Relaxed structures: P63/m Ba4Ta2O9(0001) on P63/mmc CaIn2P2(0001)

4 cells of Ba4Ta2O9(0001) on 9 of CaIn2P2(0001), with [11-20] along [11-20]; the film is strained by −0.3% and −0.3% in the plane and +0.3% along its normal. The learned potential PET-MAD placed the film on the substrate, for up to three pairs of terminations. DFT then relaxed up to 6 Å on each side of the interface, with the rest of the substrate held and the rest of the film rigid, and the same atoms of each slab alone.

The interface (48 Ba, 27 Ca, 54 In, 108 O, 54 P and 24 Ta atoms), relaxed in r2SCAN+rVV10:
315
Lattice="12.1068 0 0 -6.0534 10.4848 0 0 0 64" pbc="T T F"
In 2.017 1.164 6.972
In 6.053 1.164 6.972
In 10.089 1.164 6.972
In 0 4.659 6.972
In 4.035 4.659 6.972
In 8.071 4.659 6.972
In -2.018 8.154 6.972
In 2.017 8.154 6.972
In 6.053 8.154 6.972
P 0.001 2.332 8.228
P 4.036 2.332 8.228
P 8.072 2.332 8.228
P -2.017 5.827 8.228
P 2.019 5.827 8.228
P 6.054 5.827 8.228
P -4.035 9.322 8.228
P 0.001 9.322 8.228
P 4.036 9.322 8.228
Ca 0.002 0.003 9.956
Ca 4.037 0.003 9.956
Ca 8.073 0.003 9.956
Ca -2.016 3.498 9.956
Ca 2.019 3.498 9.956
Ca 6.055 3.498 9.956
Ca -4.034 6.993 9.956
Ca 0.002 6.993 9.956
Ca 4.037 6.993 9.956
P 2.018 1.165 11.774
P 6.053 1.165 11.774
P 10.089 1.165 11.774
P 0 4.66 11.774
P 4.036 4.66 11.774
P 8.071 4.66 11.774
P -2.018 8.155 11.774
P 2.018 8.155 11.774
P 6.053 8.155 11.774
In 0 2.33 12.95
In 4.036 2.33 12.95
In 8.071 2.33 12.95
In -2.018 5.825 12.95
In 2.018 5.825 12.95
In 6.053 5.825 12.95
In -4.036 9.32 12.95
In 0 9.32 12.95
In 4.036 9.32 12.95
In 0 2.33 15.73
In 4.036 2.33 15.73
In 8.071 2.33 15.73
In -2.018 5.825 15.73
In 2.018 5.825 15.73
In 6.053 5.825 15.73
In -4.036 9.32 15.73
In 0 9.32 15.73
In 4.036 9.32 15.73
P 2.018 1.165 16.907
P 6.053 1.165 16.907
P 10.089 1.165 16.907
P 0 4.66 16.907
P 4.036 4.66 16.907
P 8.071 4.66 16.907
P -2.018 8.155 16.907
P 2.018 8.155 16.907
P 6.053 8.155 16.907
Ca 0 0 18.696
Ca 4.036 0 18.696
Ca 8.071 0 18.696
Ca -2.018 3.495 18.696
Ca 2.018 3.495 18.696
Ca 6.053 3.495 18.696
Ca -4.036 6.99 18.696
Ca 0 6.99 18.696
Ca 4.036 6.99 18.696
P 0 2.33 20.485
P 4.036 2.33 20.485
P 8.071 2.33 20.485
P -2.018 5.825 20.485
P 2.018 5.825 20.485
P 6.053 5.825 20.485
P -4.036 9.32 20.485
P 0 9.32 20.485
P 4.036 9.32 20.485
In 2.018 1.165 21.661
In 6.053 1.165 21.661
In 10.089 1.165 21.661
In 0 4.66 21.661
In 4.036 4.66 21.661
In 8.071 4.66 21.661
In -2.018 8.155 21.661
In 2.018 8.155 21.661
In 6.053 8.155 21.661
In 2.018 1.165 24.441
In 6.053 1.165 24.441
In 10.089 1.165 24.441
In 0 4.66 24.441
In 4.036 4.66 24.441
In 8.071 4.66 24.441
In -2.018 8.155 24.441
In 2.018 8.155 24.441
In 6.053 8.155 24.441
P 0 2.33 25.618
P 4.036 2.33 25.618
P 8.071 2.33 25.618
P -2.018 5.825 25.618
P 2.018 5.825 25.618
P 6.053 5.825 25.618
P -4.036 9.32 25.618
P 0 9.32 25.618
P 4.036 9.32 25.618
Ca -0.102 6.99 27.329
Ca 3.946 0.069 27.354
Ca -1.96 3.522 27.439
Ca 6.023 3.552 27.405
Ca -4.031 6.993 27.445
Ca 4.097 7.012 27.384
Ca 2.146 10.476 27.392
Ca 1.977 3.436 27.454
Ca 6.022 10.469 27.48
P 6.044 1.157 29.058
P 6.028 8.099 29.05
P 1.944 1.167 29.181
P 10.199 1.203 29.239
P -0.064 4.745 29.176
P 4.029 4.565 29.291
P -2.184 8.386 29.261
P 8.107 4.742 29.384
P 2.343 8.376 29.616
In 1.99 5.949 29.721
In 8.131 2.294 29.813
In 0.063 9.263 29.877
In 6.001 5.943 30.384
In -4.443 9.434 30.434
In 4.024 1.955 30.639
In -1.823 6.228 30.648
In 0.061 2.375 30.714
Ba 9.35 4.034 32.825
Ba 3.409 4.349 32.816
In 6.625 9.457 33.169
O 1.817 0.128 34.446
O 8.04 0.106 34.435
O 7.543 4.732 34.374
O 1.604 4.827 34.411
O 4.759 5.645 34.441
O 6.89 7.687 34.376
O 4.915 10.049 34.364
O 9.925 2.346 34.489
O 3.733 2.469 34.493
O -1.324 5.359 34.49
O 0.602 7.588 34.465
O -1.303 10.212 34.474
Ba -2.447 7.817 34.669
Ba 3.229 7.81 34.732
Ba 6.462 2.226 34.779
Ba 0.439 2.462 34.835
Ta 6.434 6.005 35.25
Ta 9.597 0.651 35.261
Ta 3.447 0.755 35.278
Ta 0.318 5.942 35.264
Ba 0.406 9.431 36.647
O 8.357 1.665 36.707
O 6.155 4.484 36.713
O 1.821 6.495 36.726
O 7.896 6.489 36.699
O 5.298 6.993 36.744
O 3.251 9.65 36.725
O -2.858 9.706 36.739
O 10.997 1.209 36.781
O 4.892 1.283 36.755
O 2.245 1.72 36.771
Ba 3.425 4.238 36.776
Ba 9.482 4.231 36.767
O 0.123 4.423 36.774
O -0.821 6.94 36.762
Ba 6.492 9.436 36.838
Ta 3.439 0.722 38.239
Ta 9.497 0.727 38.233
Ta 0.411 5.965 38.233
Ta 6.461 5.965 38.22
Ba 0.411 2.471 38.684
Ba 6.465 2.471 38.684
Ba -2.616 7.713 38.684
Ba 3.438 7.713 38.684
O 1.823 0.261 39.084
O 7.876 0.261 39.084
O 3.846 2.351 39.087
O 9.899 2.351 39.087
O 1.618 4.798 39.086
O 7.672 4.798 39.086
O -1.204 5.503 39.084
O 4.85 5.503 39.084
O 0.819 7.594 39.087
O 6.872 7.594 39.087
O -1.408 10.04 39.086
O 4.645 10.04 39.086
Ba 3.439 4.218 40.861
Ba 9.492 4.218 40.861
Ba 0.412 9.46 40.861
Ba 6.466 9.46 40.861
O 0.005 0.84 42.637
O 6.059 0.84 42.637
O 2.025 2.928 42.63
O 8.079 2.928 42.63
O -0.795 3.636 42.636
O 5.258 3.636 42.636
O -3.021 6.082 42.637
O 3.032 6.082 42.637
O -1.001 8.171 42.63
O 5.052 8.171 42.63
O -3.822 8.879 42.636
O 2.232 8.879 42.636
Ba 3.439 0.721 43.037
Ba 9.492 0.721 43.037
Ba 0.412 5.963 43.037
Ba 6.465 5.963 43.037
Ta 0.414 2.469 43.494
Ta 6.467 2.469 43.494
Ta -2.613 7.712 43.494
Ta 3.44 7.712 43.494
O 1.588 1.465 44.98
O 7.641 1.465 44.98
O -1.044 1.956 44.979
O 5.01 1.956 44.979
O 0.699 3.989 44.979
O 6.752 3.989 44.979
Ba 3.439 4.218 44.979
Ba 9.493 4.218 44.979
O -1.439 6.707 44.98
O 4.614 6.707 44.98
O -4.071 7.199 44.979
O 1.983 7.199 44.979
O -2.328 9.232 44.979
O 3.726 9.232 44.979
Ba 0.413 9.46 44.979
Ba 6.466 9.46 44.979
Ta 0.412 2.47 46.466
Ta 6.466 2.47 46.466
Ta -2.614 7.712 46.466
Ta 3.439 7.712 46.466
Ba 3.439 0.722 46.922
Ba 9.492 0.722 46.922
Ba 0.412 5.964 46.922
Ba 6.466 5.964 46.922
O 0.004 0.841 47.324
O 6.057 0.841 47.324
O 2.025 2.93 47.327
O 8.079 2.93 47.327
O -0.794 3.637 47.325
O 5.26 3.637 47.325
O -3.023 6.084 47.324
O 3.031 6.084 47.324
O -1.002 8.172 47.327
O 5.052 8.172 47.327
O -3.821 8.88 47.325
O 2.233 8.88 47.325
Ba 3.438 4.218 49.096
Ba 9.491 4.218 49.096
Ba 0.411 9.46 49.096
Ba 6.465 9.46 49.096
O 1.821 0.262 50.873
O 7.875 0.262 50.873
O 3.844 2.351 50.868
O 9.897 2.351 50.868
O 1.617 4.799 50.87
O 7.67 4.799 50.87
O -1.205 5.504 50.873
O 4.848 5.504 50.873
O 0.817 7.593 50.868
O 6.87 7.593 50.868
O -1.41 10.041 50.87
O 4.644 10.041 50.87
Ba 0.411 2.471 51.272
Ba 6.464 2.471 51.272
Ba -2.616 7.714 51.272
Ba 3.437 7.714 51.272
Ta 3.436 0.723 51.729
Ta 9.49 0.723 51.729
Ta 0.409 5.965 51.729
Ta 6.463 5.965 51.729
Ba 0.419 9.459 53.128
Ba 6.472 9.459 53.128
O 2.253 1.71 53.229
O 8.306 1.71 53.229
O 0.158 4.464 53.218
O 6.211 4.464 53.218
O 1.868 6.544 53.18
O 7.921 6.544 53.18
O -0.769 6.996 53.194
O 5.284 6.996 53.194
O -2.921 9.672 53.224
O 3.132 9.672 53.224
O 4.868 1.182 53.255
O 10.922 1.182 53.255
Ba 3.435 4.208 53.383
Ba 9.488 4.208 53.383
Ta 3.392 0.718 54.719
Ta 9.446 0.718 54.719
Ta 0.428 5.992 54.697
Ta 6.482 5.992 54.697
Ba -2.61 7.551 55.088
Ba 3.443 7.551 55.088
Ba 0.381 2.659 55.209
Ba 6.434 2.659 55.209
O 3.859 2.304 55.524
O 9.912 2.304 55.524
O 1.727 4.931 55.47
O 7.78 4.931 55.47
O -1.139 5.437 55.507
O 4.914 5.437 55.507
O 1.688 0.334 55.564
O 7.742 0.334 55.564
O 0.762 7.704 55.559
O 6.816 7.704 55.559
O -1.573 9.944 55.721
O 4.48 9.944 55.721
Ba 0.387 9.496 57.055
Ba 6.441 9.496 57.055

The strained slab of P63/m Ba4Ta2O9(0001) alone (48 Ba, 108 O and 24 Ta atoms), relaxed in r2SCAN+rVV10:
180
Lattice="12.1068 0 0 -6.0534 10.4848 0 0 0 38.4" pbc="T T F"
Ba 1.945 4.219 7.134
Ba 7.998 4.219 7.134
O -0.022 4.644 8.442
O 6.031 4.644 8.442
O 2.352 2.419 8.622
O 8.404 2.418 8.622
O -2.801 5.537 8.618
O 3.253 5.538 8.617
O -0.615 7.493 8.632
O 5.439 7.493 8.632
O 0.449 0.144 8.669
O 6.503 0.143 8.669
O -2.74 10.12 8.713
O 3.313 10.12 8.713
Ba -4.099 7.863 8.997
Ba 1.953 7.863 8.997
Ba -1.028 2.251 9.117
Ba 5.026 2.251 9.117
Ta 2.013 0.705 9.483
Ta 8.067 0.704 9.483
Ta -1.087 5.918 9.451
Ta 4.966 5.918 9.451
Ba -1.041 9.408 10.824
Ba 5.013 9.407 10.823
O -1.336 4.386 10.949
O 4.718 4.386 10.949
O 0.4 6.375 10.91
O 6.453 6.375 10.911
O -2.216 6.91 10.946
O 3.838 6.91 10.946
O 3.454 1.249 11.002
O 9.507 1.248 11.002
O 0.82 1.704 10.985
O 6.873 1.704 10.985
O -4.315 9.662 10.968
O 1.739 9.662 10.968
Ba 2.005 4.164 11.073
Ba 8.058 4.164 11.073
Ta -1.029 5.92 12.44
Ta 5.024 5.92 12.44
Ta 1.996 0.672 12.463
Ta 8.049 0.672 12.463
Ba -1.03 2.423 12.906
Ba 5.023 2.423 12.906
Ba -4.057 7.666 12.906
Ba 1.996 7.666 12.906
O 0.382 0.213 13.306
O 6.435 0.213 13.306
O 2.404 2.304 13.308
O 8.458 2.304 13.308
O 0.177 4.751 13.307
O 6.23 4.751 13.307
O -2.645 5.455 13.306
O 3.408 5.455 13.306
O -0.623 7.546 13.308
O 5.431 7.546 13.308
O -2.85 9.993 13.307
O 3.204 9.993 13.307
Ba 1.998 4.17 15.083
Ba 8.051 4.17 15.083
Ba -1.029 9.412 15.083
Ba 5.024 9.412 15.083
O 4.617 0.792 16.859
O 10.671 0.792 16.859
O 0.584 2.881 16.851
O 6.637 2.881 16.851
O 3.817 3.589 16.858
O 9.87 3.589 16.858
O 1.591 6.034 16.859
O 7.644 6.034 16.859
O -2.443 8.123 16.851
O 3.611 8.123 16.851
O 0.79 8.831 16.858
O 6.844 8.831 16.858
Ba 1.997 0.673 17.259
Ba 8.051 0.673 17.259
Ba -1.029 5.916 17.259
Ba 5.024 5.916 17.259
Ta -1.028 2.422 17.715
Ta 5.026 2.422 17.715
Ta -4.054 7.664 17.715
Ta 1.999 7.664 17.715
O 0.146 1.417 19.201
O 6.2 1.417 19.201
O 3.568 1.909 19.201
O 9.621 1.909 19.201
O -0.743 3.942 19.2
O 5.311 3.942 19.2
Ba 1.998 4.17 19.201
Ba 8.052 4.17 19.201
O -2.88 6.66 19.201
O 3.173 6.66 19.201
O 0.541 7.151 19.201
O 6.595 7.151 19.201
O -3.769 9.184 19.2
O 2.284 9.184 19.2
Ba -1.029 9.413 19.201
Ba 5.025 9.413 19.201
Ta -1.029 2.422 20.687
Ta 5.024 2.422 20.687
Ta -4.056 7.665 20.687
Ta 1.998 7.665 20.687
Ba 1.997 0.674 21.144
Ba 8.051 0.674 21.144
Ba -1.029 5.917 21.144
Ba 5.024 5.917 21.144
O 4.616 0.794 21.545
O 10.669 0.794 21.545
O 0.584 2.882 21.548
O 6.637 2.882 21.548
O 3.818 3.59 21.546
O 9.871 3.59 21.546
O 1.589 6.036 21.545
O 7.643 6.036 21.545
O -2.443 8.125 21.548
O 3.61 8.125 21.548
O 0.791 8.832 21.546
O 6.845 8.832 21.546
Ba 1.997 4.171 23.318
Ba 8.05 4.171 23.318
Ba -1.03 9.413 23.318
Ba 5.023 9.413 23.318
O 0.38 0.214 25.094
O 6.433 0.214 25.094
O 2.402 2.304 25.09
O 8.456 2.304 25.09
O 0.175 4.751 25.091
O 6.229 4.751 25.091
O -2.647 5.457 25.094
O 3.407 5.457 25.094
O -0.624 7.546 25.09
O 5.429 7.546 25.09
O -2.851 9.994 25.091
O 3.202 9.994 25.091
Ba -1.031 2.424 25.493
Ba 5.023 2.424 25.493
Ba -4.057 7.666 25.493
Ba 1.996 7.666 25.493
Ta 1.995 0.676 25.95
Ta 8.048 0.676 25.95
Ta -1.032 5.918 25.95
Ta 5.021 5.918 25.95
Ba -1.023 9.412 27.35
Ba 5.03 9.412 27.35
O -1.284 4.416 27.439
O 4.77 4.416 27.439
O 0.426 6.497 27.402
O 6.48 6.497 27.402
O -2.211 6.949 27.415
O 3.843 6.949 27.415
O -4.363 9.625 27.445
O 1.691 9.625 27.445
O 3.427 1.134 27.476
O 9.48 1.134 27.476
O 0.812 1.663 27.45
O 6.865 1.663 27.45
Ba 1.993 4.161 27.605
Ba 8.047 4.161 27.605
Ta 1.951 0.67 28.941
Ta 8.004 0.67 28.941
Ta -1.013 5.945 28.919
Ta 5.04 5.945 28.919
Ba -4.051 7.503 29.309
Ba 2.002 7.503 29.309
Ba -1.061 2.611 29.431
Ba 4.993 2.611 29.431
O 2.417 2.257 29.746
O 8.471 2.257 29.746
O 0.286 4.883 29.692
O 6.339 4.883 29.692
O -2.58 5.389 29.728
O 3.473 5.389 29.728
O 0.247 0.286 29.785
O 6.3 0.286 29.785
O -0.679 7.656 29.78
O 5.375 7.656 29.78
O -3.014 9.897 29.942
O 3.039 9.897 29.942
Ba -1.054 9.449 31.276
Ba 4.999 9.449 31.276
